Relaxed crystal structures

IrTe (P63/mmc), relaxed in r2SCAN+rVV10:
{"group": "P6_3/mmc", "cell": {"a": 4.054, "c": 5.633}, "sites": [["Ir", "2a", 0, 0, 0], ["Te", "2c", "1/3", "2/3", 0.25]]}
